Relaxed structures from a DFT study of these cases:
- an O vacancy near the interface of amorphous Al2O3 on amorphous InGaZnO4
- an O vacancy with added 2 F near the interface of amorphous Al2O3 on amorphous InGaZnO4

They can include metastable forms and reference structures, such as a clean host or a free molecule. Learned potentials proposed many of the starting structures, and made any amorphous part.

A periodic cell (Al52F2Ga20In20O157Zn20, charge +2), relaxed in r2SCAN:
271
Lattice="11 0 0 0 11 0 0 0 25.6374" pbc="T T T"
O 0.236 9.875 0.192
Ga 8.34 3.785 0.306
O 7.557 9.478 0.303
In 2.585 3.906 0.488
Zn 6.917 0.262 0.68
Zn 3.576 0.515 0.676
O 5.709 7.164 0.687
Ga 5.678 5.267 1.089
O 9.059 5.342 1.121
In 3.59 7.5 1.077
O 1.35 7.731 1.053
In 9.401 9.179 1.08
O 5.814 3.208 1.176
O 3.822 5.373 1.325
In 0.044 6.099 1.3
O 9.091 2.695 1.618
Zn 10.995 2.867 1.638
O 3.329 9.783 1.591
O 0.398 0.931 1.721
O 3.091 2.161 1.658
Zn 1.448 9.666 1.814
O 0.985 4.394 2.22
O 5.808 0.286 2.367
O 9.657 7.59 2.472
O 8.793 10.654 2.498
Ga 5.79 2.119 2.588
O 6.389 5.53 2.879
Zn 8.436 5.818 2.947
Ga 10.381 0.315 3.119
O 4.286 7.683 3.094
Ga 2.85 2.01 3.454
Zn 8.849 2.876 3.521
O 0.407 9.727 3.487
In 4.269 9.867 3.484
O 1.012 6.681 3.611
O 7.152 2.104 3.842
O 4.592 2.694 3.911
Ga 10.724 7.985 3.949
Zn 4.968 4.697 3.985
Ga 1.349 4.841 4.003
In 7.359 10.92 4.139
O 2.914 0.343 4.17
O 9.357 4.56 4.245
Zn 2.833 7.115 4.243
In 6.026 7.313 4.296
O 1.674 2.988 4.431
O 10.126 1.491 4.502
O 6.019 9.375 4.467
O 3.196 5.207 4.595
O 7.939 6.895 4.976
Zn 1.602 10.181 5.041
O 2.933 8.803 5.127
Ga 5.7 2.418 5.516
O 8.773 10.07 5.474
O 6.152 4.239 5.567
Zn 0.132 2.944 5.692
O 10.647 8.102 5.746
O 6.561 0.882 5.943
O 0.841 4.916 5.905
In 8.302 4.997 5.957
O 5.069 6.817 6.141
In 2.785 4.054 6.414
In 9.76 0.552 6.496
O 4.129 2.339 6.613
In 8.661 8.247 6.583
Zn 0.278 6.539 6.749
O 0.822 10.754 6.728
In 3.861 8.277 6.934
O 9.706 2.64 7.037
Zn 2.716 0.927 7.107
O 1.487 2.542 7.22
Zn 5.661 5.369 7.35
O 4.117 10.378 7.315
O 9.392 6.301 7.392
O 1.725 7.683 7.608
In 6.329 10.806 7.664
O 7.43 4.434 7.787
O 7.024 8.8 7.786
Ga 0.799 9.3 7.894
O 8.412 0.409 8.138
O 4.002 4.518 8.077
In 8.065 2.542 8.52
Ga 4.389 2.688 8.571
O 10.092 9.039 8.591
O 6.059 1.871 8.652
In 0.215 3.049 8.821
Zn 8.525 5.511 9.028
O 3.306 1.148 9.121
O 4.169 8.3 9.058
O 5.915 6.099 9.235
Ga 3.849 10.203 9.225
O 1.927 9.751 9.355
O 10.924 1.107 9.531
Zn 2.224 7.606 9.576
In 6.297 8.144 9.646
O 9.403 3.805 9.662
O 5.679 10.367 9.798
In 9.335 10.914 9.98
Zn 1.622 0.513 10.112
O 1.656 3.891 10.05
Ga 9.965 7.898 10.107
Ga 4.627 5.264 10.242
O 8.295 7.062 10.214
O 0.462 6.913 10.347
O 4.506 3.4 10.39
Zn 6.093 1.233 10.55
O 8.042 1.489 10.582
O 3.165 6.389 10.746
Ga 2.864 2.994 11.207
O 9.75 9.357 11.279
In 1.185 5.35 11.597
O 2.164 1.389 11.699
In 9.152 2.81 11.743
O 3.391 9.351 11.804
O 5.417 5.883 11.95
Ga 4.22 7.5 11.937
O 5.902 8.443 11.947
Zn 7.514 6.29 11.959
O 5.204 1.203 12.226
O 10.891 3.723 12.277
O 8.132 4.555 12.393
Zn 5.003 10.305 12.399
O 2.834 4.243 12.549
O 10.127 1.069 12.747
Ga 0.947 1.222 13.051
Ga 9.8 8.924 13.077
O 8.304 7.739 13.197
Ga 2.298 9.109 13.307
Zn 4.375 4.914 13.401
O 0.554 8.271 13.391
O 3.281 7.335 13.481
O 0.595 5.622 13.625
Ga 5.936 2.029 13.655
O 7.794 2.19 13.715
Ga 6.704 8.432 13.772
O 1.539 10.729 13.918
O 5.887 3.845 13.967
O 6.258 10.189 14.049
Al 0.067 4.014 14.092
Al 7.762 4.072 14.06
O 1.024 2.529 14.291
Al 0.654 6.993 14.639
O 9.484 9.932 14.559
In 9.303 1.06 14.768
O 9.431 3.802 14.836
O 7.476 5.589 15.033
O 3.139 9.227 15.077
O 5.75 7.612 15.221
O 4.149 5.693 15.318
Al 3.672 7.507 15.304
O 5.342 1.464 15.351
O 10.21 7.238 15.598
O 1.994 6.78 15.721
Al 1.975 10.425 15.666
Al 6.196 10.935 15.657
O 3.09 3.405 15.814
Al 5.844 5.712 15.835
O 0.678 4.272 16.026
Al 9.834 8.982 16.026
Al 1.425 2.525 16.059
Al 2.467 5.052 16.058
Al 8.648 6.497 16.064
O 7.839 0.319 16.209
O 2.265 1.007 16.287
O 10.545 1.878 16.413
Al 4.615 2.767 16.398
O 8.199 8.262 16.358
O 0.464 9.667 16.364
Al 9.817 3.564 16.659
O 5.769 4.108 16.757
O 5.546 9.76 16.788
Al 6.531 8.232 16.95
O 8.091 2.81 17.247
O 8.952 5.138 17.189
O 3.975 7.663 17.27
O 6.681 6.398 17.369
Al 7.295 4.33 17.631
O 2.72 10.157 17.645
Al 7.918 1.149 17.775
O 2.519 5.209 17.833
Al 4.19 9.318 17.82
O 4.312 1.942 17.912
O 1.546 2.58 18.044
Al 2.647 1.061 18.13
Al 0.978 9.587 18.078
Al 2.745 6.875 18.305
O 10.342 3.514 18.489
O 6.504 0.547 18.645
O 1.383 7.944 18.551
O 10.214 9.105 18.595
Al 10.909 1.791 18.677
Al 1.198 4.285 18.663
O 6.749 8.504 18.733
O 0.894 0.21 18.834
O 9.346 0.817 18.761
O 0.17 5.73 18.974
Al 9.476 5.035 19.217
Al 7.234 6.8 19.174
O 7.489 4.763 19.342
O 8.99 6.824 19.257
Al 10.715 7.445 19.269
Al 5.138 1.551 19.461
O 4.527 9.369 19.591
Al 9.493 10.307 19.682
Al 6.378 9.992 19.809
O 3.332 0.916 19.873
O 3.479 6.727 19.91
O 1.932 4.207 20.351
O 5.969 6.417 20.375
O 0.466 1.919 20.46
O 6.017 2.824 20.462
O 8.004 10.14 20.514
Al 1.004 0.194 20.724
Al 4.83 7.787 20.704
Al 6.183 4.642 20.816
O 5.558 0.394 20.857
O 2.11 9.76 20.858
Al 3.796 10.516 20.925
O 9.771 4.706 20.958
Al 2.988 5.466 21.037
O 0.116 7.473 21.02
O 10.472 10.364 21.11
O 6.066 8.913 21.443
Al 1.348 2.97 21.503
O 4.408 4.592 21.656
Al 6.628 1.633 21.826
Al 0.076 5.731 21.829
Al 1.704 8.19 21.78
F 8.209 7.635 21.857
O 3.61 8.153 22.018
O 1.825 6.274 22.105
Al 7.662 9.456 22.118
O 8.294 2.337 22.263
O 7.215 4.85 22.337
Al 8.88 4.16 22.405
O 1.04 0.491 22.537
O 2.749 2.437 22.512
O 0.487 3.969 22.649
O 3.898 10.894 22.759
Al 4.187 3.369 22.924
Al 10.637 10.3 22.92
O 7.016 0.07 22.964
O 5.65 2.398 23.135
O 9.873 5.907 23.15
O 9.131 9.295 23.225
Al 2.518 0.835 23.319
O 0.821 8.874 23.268
Al 9.157 7.494 23.419
Al 4.212 7.893 23.632
O 5.078 6.413 23.659
Al 5.406 10.787 23.713
Al 6.645 5.756 23.757
Al 8.712 1.72 23.889
O 10.072 0.634 24.226
O 9.335 3.543 24.227
Al 0.112 3.999 24.346
O 7.649 7.137 24.313
O 5.425 9.09 24.255
O 4.089 3.471 24.692
O 2.897 8.056 24.766
O 2.153 0.498 24.976
Al 5.729 2.615 25.025
F 10.262 7.652 25.05
Al 1.142 8.43 24.97
O 6.742 4.607 25.147
O 5.209 0.777 25.211
O 7.514 1.942 25.201
O 1.008 5.199 25.257
Al 6.595 8.199 25.252
O 0.66 2.632 25.364
Al 0.456 0.781 25.491

A periodic cell (Al52F2Ga20In20O157Zn20), relaxed in r2SCAN:
271
Lattice="11 0 0 0 11 0 0 0 25.6374" pbc="T T T"
Ga 8.345 3.728 0.043
O 9.783 4.993 0.18
O 7.568 9.543 0.207
In 2.562 3.919 0.398
O 5.75 7.093 0.473
O 1.416 7.689 0.624
O 10.727 10.264 0.618
Zn 3.528 0.499 0.699
Zn 6.957 0.288 0.796
O 5.822 3.229 1.1
Ga 5.714 5.246 1.052
In 3.677 7.516 1.053
Zn 1.329 9.536 1.238
O 3.854 5.372 1.281
In 0.121 6.229 1.251
In 9.116 9.163 1.483
O 3.216 9.729 1.516
O 3.214 2.214 1.612
O 8.866 2.983 1.64
Zn 10.763 3.205 1.561
O 0.405 1.379 1.816
O 1.06 4.535 2.102
O 5.636 0.299 2.344
Ga 5.565 2.154 2.519
O 9.717 7.347 2.534
O 8.618 10.958 2.501
O 6.474 5.558 2.793
F 7.387 8.518 2.83
Ga 10.365 0.441 2.965
O 4.377 7.788 3.053
Zn 8.347 6.043 3.309
Ga 2.727 2.08 3.368
O 0.257 9.767 3.372
Zn 8.648 2.91 3.539
O 1.178 6.813 3.469
In 4.116 9.951 3.454
O 6.952 2.117 3.784
O 4.478 2.784 3.896
Ga 1.437 4.956 3.903
Ga 10.841 8.006 3.934
Zn 5.074 4.805 3.971
O 2.764 0.429 4.114
In 7.239 10.942 4.167
O 1.601 3.103 4.338
O 9.287 4.566 4.287
Zn 2.983 7.16 4.27
In 6.082 7.621 4.325
O 10.037 1.544 4.453
O 3.253 5.252 4.528
O 5.716 9.643 4.772
Zn 1.438 10.242 4.926
O 7.855 6.885 5.132
O 2.812 8.882 5.07
Ga 5.692 2.476 5.445
O 6.169 4.284 5.547
O 8.671 10.052 5.48
Zn 0.034 3.068 5.571
O 10.634 8.093 5.712
O 0.864 5.022 5.794
O 6.728 1.075 6.025
In 8.282 4.944 6.067
O 4.995 6.922 6.065
In 2.77 4.06 6.314
In 9.658 0.628 6.387
O 4.12 2.343 6.559
In 8.688 8.263 6.643
O 0.74 10.796 6.676
Zn 0.293 6.568 6.763
In 3.824 8.407 6.865
Zn 2.66 0.993 7.049
O 9.629 2.749 6.964
O 1.413 2.587 7.108
Zn 5.582 5.479 7.331
O 4.088 10.488 7.277
O 9.423 6.303 7.432
O 1.704 7.757 7.595
In 6.318 10.853 7.618
O 7.027 8.858 7.819
O 7.346 4.475 7.865
Ga 0.778 9.371 7.871
O 3.955 4.542 7.971
O 8.429 0.451 8.117
In 8.022 2.564 8.488
Ga 4.381 2.755 8.512
O 10.076 9.051 8.585
O 6.026 1.884 8.659
In 0.209 3.075 8.767
O 4.127 8.398 8.989
O 3.254 1.239 9.101
Zn 8.507 5.521 9.061
O 5.851 6.182 9.24
Ga 3.817 10.299 9.173
O 1.899 9.833 9.334
O 10.901 1.168 9.57
O 9.393 3.795 9.625
Zn 2.25 7.656 9.55
In 6.228 8.2 9.646
O 5.627 10.421 9.797
In 9.332 10.914 9.937
O 1.687 3.907 9.963
Zn 1.595 0.566 10.147
Ga 9.967 7.895 10.103
O 8.296 7.073 10.23
O 4.524 3.453 10.341
Ga 4.673 5.314 10.332
O 0.485 6.944 10.35
Zn 6.07 1.277 10.553
O 8.031 1.466 10.589
O 3.188 6.454 10.753
Ga 2.872 3.008 11.146
O 9.772 9.371 11.272
In 1.24 5.356 11.552
O 2.184 1.413 11.733
In 9.181 2.815 11.668
O 5.872 8.501 11.948
O 3.357 9.364 11.87
O 5.431 5.934 12.008
Zn 7.516 6.253 11.954
Ga 4.206 7.521 11.99
O 10.949 3.694 12.129
O 5.217 1.23 12.256
O 8.131 4.505 12.386
Zn 4.987 10.337 12.384
O 2.855 4.253 12.479
O 10.155 1.134 12.816
Ga 0.981 1.29 13.112
Ga 9.797 8.899 13.059
O 8.29 7.729 13.186
Zn 4.348 4.892 13.428
O 0.553 8.252 13.426
Ga 2.279 9.12 13.366
O 3.267 7.33 13.534
O 0.618 5.567 13.637
Ga 5.928 2.033 13.712
O 7.784 2.178 13.817
Ga 6.683 8.422 13.753
Al -0.001 3.967 13.87
O 5.873 3.842 14.018
O 1.525 10.761 13.978
Al 7.771 4.045 14.052
O 6.248 10.175 14.068
O 1.043 2.636 14.349
O 9.49 9.903 14.545
Al 0.676 6.936 14.644
In 9.302 1.032 14.796
O 9.496 3.855 14.834
O 7.478 5.553 15.029
O 5.745 7.586 15.218
O 3.077 9.194 15.153
Al 3.651 7.472 15.35
O 5.324 1.424 15.399
O 4.145 5.664 15.377
O 10.219 7.189 15.583
Al 1.925 10.411 15.726
Al 6.194 10.9 15.679
Al 5.849 5.637 15.832
O 1.984 6.716 15.762
O 3.072 3.372 15.908
Al 8.663 6.437 16.049
Al 9.832 8.934 15.989
Al 1.384 2.51 16.124
O 7.845 0.233 16.244
Al 2.507 5.031 16.177
O 8.213 8.204 16.348
O 2.205 0.984 16.372
O 10.541 1.859 16.396
O 0.421 9.647 16.434
Al 4.594 2.707 16.46
O 0.715 4.231 16.466
Al 9.848 3.535 16.687
O 5.757 4.047 16.798
O 5.529 9.719 16.797
Al 6.531 8.192 16.916
O 8.093 2.725 17.208
O 8.918 5.086 17.198
O 3.977 7.626 17.335
O 6.672 6.361 17.355
Al 7.307 4.227 17.623
O 2.705 10.12 17.72
Al 7.932 1.083 17.798
Al 4.19 9.285 17.857
O 4.275 1.848 17.956
O 2.616 5.195 17.957
Al 2.606 1.002 18.214
O 1.533 2.523 18.22
Al 0.965 9.539 18.154
Al 2.781 6.858 18.428
Al 1.107 4.309 18.5
O 10.254 3.434 18.584
O 1.384 7.885 18.553
O 6.505 0.475 18.673
O 6.819 8.473 18.69
O 10.223 9.041 18.698
O 9.353 0.778 18.807
Al 10.904 1.779 18.834
O 0.052 5.701 18.811
O 0.865 0.176 18.924
Al 7.222 6.759 19.112
O 7.495 4.621 19.336
Al 9.441 4.99 19.257
Al 10.713 7.366 19.282
O 8.938 6.772 19.412
Al 5.086 1.393 19.48
O 4.608 9.27 19.618
Al 9.527 10.279 19.741
Al 6.428 9.894 19.79
O 3.353 0.766 19.945
O 3.403 6.775 20.102
O 5.917 6.292 20.221
O 5.935 2.708 20.421
O 1.712 4.407 20.481
O 8.018 10.178 20.545
O 0.449 1.875 20.624
Al 6.113 4.54 20.713
Al 1.007 0.141 20.806
Al 4.928 7.694 20.759
O 2.046 9.664 20.792
O 5.571 0.225 20.915
O 9.755 4.688 21.037
O 0.276 7.275 20.973
Al 3.768 10.305 21.036
Al 2.952 5.476 21.191
O 10.475 10.307 21.186
O 6.329 8.669 21.428
Al 1.284 3.047 21.579
O 4.346 4.449 21.58
Al 6.552 1.54 21.739
Al 1.709 8.152 21.73
Al 0.133 5.666 21.854
O 8.237 2.1 22.025
O 3.752 8.47 21.957
Al 8.746 3.817 22.175
O 7.197 4.707 22.201
Al 7.652 9.575 22.158
O 2.663 2.383 22.535
O 2.013 6.393 22.458
O 1.12 0.232 22.609
O 0.537 4.076 22.75
Al 4.154 3.254 22.866
O 3.894 10.938 22.866
O 7.079 0.08 23.045
O 9.127 9.069 23.036
Al 10.708 10.138 22.994
O 5.623 2.281 23.095
O 5.242 6.474 23.058
O 10.233 6.111 23.345
Al 2.473 0.816 23.428
O 0.83 8.574 23.353
Al 4.449 7.926 23.465
Al 6.679 5.723 23.575
Al 8.621 1.538 23.729
Al 9.35 7.505 23.815
Al 5.416 10.859 23.777
O 9.229 3.418 23.886
O 10.048 0.571 24.117
O 7.651 7.129 24.116
O 5.536 9.129 24.184
Al 10.868 4.37 24.396
Al 1.603 7.15 24.357
O 4.104 3.476 24.617
O 3.249 7.669 24.638
Al 5.716 2.601 25.002
O 6.757 4.629 25.021
O 1.276 5.457 25.009
O 2.002 0.583 25.09
O 7.519 1.926 25.116
Al 6.68 8.216 25.189
O 5.192 0.801 25.264
O 0.552 2.868 25.328
F 9.831 7.781 25.466
Al 0.298 0.955 25.602

A periodic cell (Al52F2Ga20In20O157Zn20), relaxed in HSE06:
271
Lattice="11 0 0 0 11 0 0 0 25.6374" pbc="T T T"
Ga 8.335 3.731 0.029
O 9.789 4.985 0.168
O 7.556 9.529 0.203
In 2.557 3.921 0.382
O 5.729 7.09 0.427
O 1.42 7.666 0.606
O 10.722 10.237 0.594
Zn 6.86 0.244 0.726
Zn 3.503 0.525 0.692
Ga 5.701 5.246 1.032
In 3.678 7.514 1.026
O 5.798 3.22 1.082
O 3.842 5.378 1.244
In 0.123 6.219 1.23
Zn 1.34 9.524 1.184
Zn 10.756 3.2 1.53
In 9.116 9.158 1.458
O 3.224 9.731 1.49
O 3.15 2.233 1.596
O 8.847 3.005 1.63
O 0.337 1.362 1.786
O 1.034 4.544 2.11
O 5.632 0.327 2.301
Ga 5.641 2.162 2.521
O 9.769 7.364 2.511
O 8.651 10.87 2.579
F 7.397 8.322 2.735
O 6.458 5.535 2.766
Ga 10.377 0.421 2.992
O 4.38 7.796 3.025
Zn 8.327 6.108 3.279
Ga 2.772 2.093 3.37
O 0.303 9.779 3.389
In 4.139 9.962 3.407
Zn 8.678 2.934 3.535
O 1.208 6.814 3.483
O 6.994 2.104 3.8
O 4.521 2.775 3.875
Ga 1.453 4.958 3.901
Ga 10.878 8.018 3.913
Zn 5.082 4.799 3.963
O 2.805 0.431 4.085
In 7.286 10.973 4.212
O 1.637 3.106 4.339
O 9.242 4.609 4.282
Zn 3.002 7.166 4.254
In 6.066 7.636 4.309
O 10.059 1.543 4.47
O 3.266 5.25 4.536
O 5.763 9.659 4.673
Zn 1.491 10.248 4.925
O 7.83 6.922 5.127
O 2.861 8.888 5.069
Ga 5.696 2.481 5.457
O 6.165 4.287 5.547
O 8.679 10.081 5.544
Zn 0.071 3.059 5.589
O 10.622 8.089 5.683
O 0.878 5.018 5.789
O 6.711 1.076 6.042
In 8.25 5.002 6.038
O 5.009 6.953 6.063
In 2.781 4.062 6.312
In 9.711 0.624 6.421
O 4.134 2.355 6.561
In 8.695 8.27 6.635
Zn 0.297 6.58 6.733
O 0.772 10.788 6.681
In 3.827 8.414 6.868
O 9.691 2.703 7.004
Zn 2.696 1.005 7.066
O 1.445 2.599 7.124
Zn 5.579 5.49 7.337
O 4.132 10.485 7.27
O 9.421 6.328 7.408
O 1.711 7.771 7.595
In 6.361 10.864 7.647
O 7.381 4.481 7.838
O 7.063 8.871 7.84
Ga 0.803 9.383 7.895
O 3.962 4.539 7.955
O 8.451 0.468 8.14
In 8.046 2.578 8.48
Ga 4.401 2.767 8.523
O 10.111 9.07 8.615
O 6.055 1.914 8.684
In 0.223 3.048 8.777
Zn 8.548 5.522 9.04
O 4.15 8.403 8.976
O 3.286 1.238 9.098
O 5.859 6.184 9.25
Ga 3.853 10.304 9.151
O 1.944 9.84 9.338
O 10.943 1.146 9.579
O 9.407 3.783 9.622
Zn 2.263 7.66 9.554
In 6.232 8.196 9.637
O 5.652 10.422 9.783
In 9.36 10.927 9.95
O 1.663 3.917 9.978
Ga 9.978 7.911 10.121
Zn 1.641 0.564 10.17
O 8.325 7.061 10.233
O 4.501 3.479 10.342
Ga 4.684 5.332 10.358
O 0.494 6.959 10.375
Zn 6.114 1.262 10.568
O 8.071 1.464 10.611
O 3.208 6.478 10.761
Ga 2.857 3.04 11.155
O 9.763 9.38 11.29
In 1.223 5.365 11.564
In 9.19 2.827 11.681
O 2.185 1.444 11.753
O 3.356 9.369 11.915
O 5.439 5.944 12.022
Zn 7.535 6.249 11.96
Ga 4.207 7.535 12.01
O 5.869 8.505 11.951
O 10.943 3.711 12.144
O 5.256 1.228 12.268
O 8.127 4.493 12.401
Zn 4.979 10.344 12.424
O 2.848 4.29 12.475
O 10.166 1.165 12.855
Ga 0.993 1.302 13.141
Ga 9.789 8.9 13.075
O 8.281 7.739 13.192
Zn 4.349 4.904 13.436
Ga 2.272 9.115 13.397
O 0.544 8.257 13.454
O 0.599 5.579 13.641
O 3.274 7.331 13.553
Ga 5.933 2.038 13.734
Ga 6.673 8.419 13.761
O 7.782 2.181 13.853
Al 10.997 3.974 13.885
O 5.87 3.845 14.032
O 1.53 10.765 13.997
Al 7.773 4.042 14.068
O 6.237 10.166 14.091
O 1.055 2.657 14.364
O 9.483 9.906 14.558
Al 0.664 6.934 14.661
In 9.295 1.031 14.81
O 9.497 3.866 14.848
O 7.477 5.548 15.043
O 5.746 7.577 15.226
O 3.056 9.181 15.176
O 5.318 1.421 15.41
O 4.141 5.659 15.394
Al 3.639 7.462 15.366
O 10.204 7.187 15.595
Al 1.914 10.406 15.747
Al 6.188 10.897 15.695
Al 5.847 5.626 15.836
O 1.976 6.699 15.768
O 3.069 3.369 15.929
Al 9.823 8.928 15.995
Al 1.376 2.512 16.14
Al 8.649 6.435 16.069
Al 2.507 5.024 16.194
O 7.835 0.238 16.252
O 2.19 0.982 16.384
O 10.531 1.862 16.39
O 8.206 8.202 16.361
O 0.408 9.641 16.446
Al 4.589 2.702 16.474
O 0.712 4.229 16.484
Al 9.841 3.531 16.695
O 5.755 4.04 16.807
O 5.52 9.71 16.803
Al 6.52 8.182 16.919
O 8.09 2.726 17.221
O 8.914 5.081 17.21
O 3.964 7.619 17.34
O 6.674 6.35 17.355
Al 7.303 4.228 17.627
O 2.693 10.115 17.721
Al 7.925 1.084 17.805
Al 4.178 9.279 17.856
O 4.266 1.84 17.963
O 2.604 5.192 17.971
Al 2.596 0.997 18.22
O 1.522 2.519 18.226
Al 0.955 9.533 18.163
Al 2.769 6.854 18.435
Al 1.088 4.307 18.492
O 10.25 3.431 18.587
O 1.374 7.88 18.559
O 6.497 0.473 18.675
O 6.795 8.456 18.692
O 10.218 9.035 18.706
O 9.35 0.776 18.804
Al 10.899 1.776 18.839
O 0.04 5.697 18.815
O 0.855 0.171 18.927
Al 7.213 6.747 19.115
O 7.483 4.622 19.339
Al 9.43 4.989 19.256
Al 10.703 7.36 19.285
O 8.929 6.768 19.409
Al 5.077 1.381 19.482
O 4.595 9.267 19.613
Al 9.521 10.278 19.736
Al 6.414 9.884 19.788
O 3.346 0.753 19.941
O 3.4 6.768 20.103
O 5.909 6.283 20.223
O 5.922 2.704 20.419
O 1.697 4.414 20.493
O 8.009 10.169 20.529
O 0.445 1.869 20.623
Al 6.101 4.535 20.716
Al 0.991 0.134 20.806
Al 4.924 7.687 20.758
O 2.026 9.657 20.791
O 5.564 0.22 20.913
O 9.738 4.682 21.034
O 0.269 7.262 20.971
Al 3.749 10.291 21.026
Al 2.944 5.476 21.195
O 10.458 10.308 21.184
O 6.32 8.672 21.414
Al 1.273 3.045 21.575
O 4.332 4.442 21.582
Al 6.547 1.538 21.727
Al 1.689 8.147 21.729
Al 0.123 5.652 21.843
O 3.744 8.473 21.943
O 8.223 2.107 22.022
Al 7.642 9.577 22.144
Al 8.732 3.821 22.177
O 7.179 4.702 22.204
O 2.644 2.376 22.533
O 2.008 6.396 22.459
O 1.098 0.224 22.606
O 0.519 4.069 22.742
O 3.865 10.932 22.844
Al 4.141 3.237 22.855
O 7.073 0.08 23.027
O 5.235 6.488 23.036
O 9.113 9.066 23.022
Al 10.688 10.134 22.989
O 5.601 2.254 23.082
O 10.223 6.102 23.33
O 0.809 8.563 23.344
Al 2.45 0.807 23.42
Al 4.442 7.936 23.451
Al 6.662 5.728 23.571
Al 8.605 1.544 23.722
Al 5.397 10.871 23.728
Al 9.345 7.5 23.792
O 9.214 3.413 23.883
O 10.024 0.568 24.111
O 7.643 7.13 24.091
O 5.534 9.142 24.158
Al 1.602 7.136 24.338
Al 10.863 4.361 24.389
O 4.097 3.468 24.601
O 3.239 7.683 24.619
Al 5.698 2.589 24.989
O 6.753 4.642 25.021
O 1.278 5.444 24.993
O 1.978 0.571 25.078
O 7.495 1.927 25.098
O 5.163 0.792 25.228
Al 6.67 8.214 25.159
O 0.546 2.862 25.313
F 9.814 7.769 25.442
Al 0.272 0.939 25.591
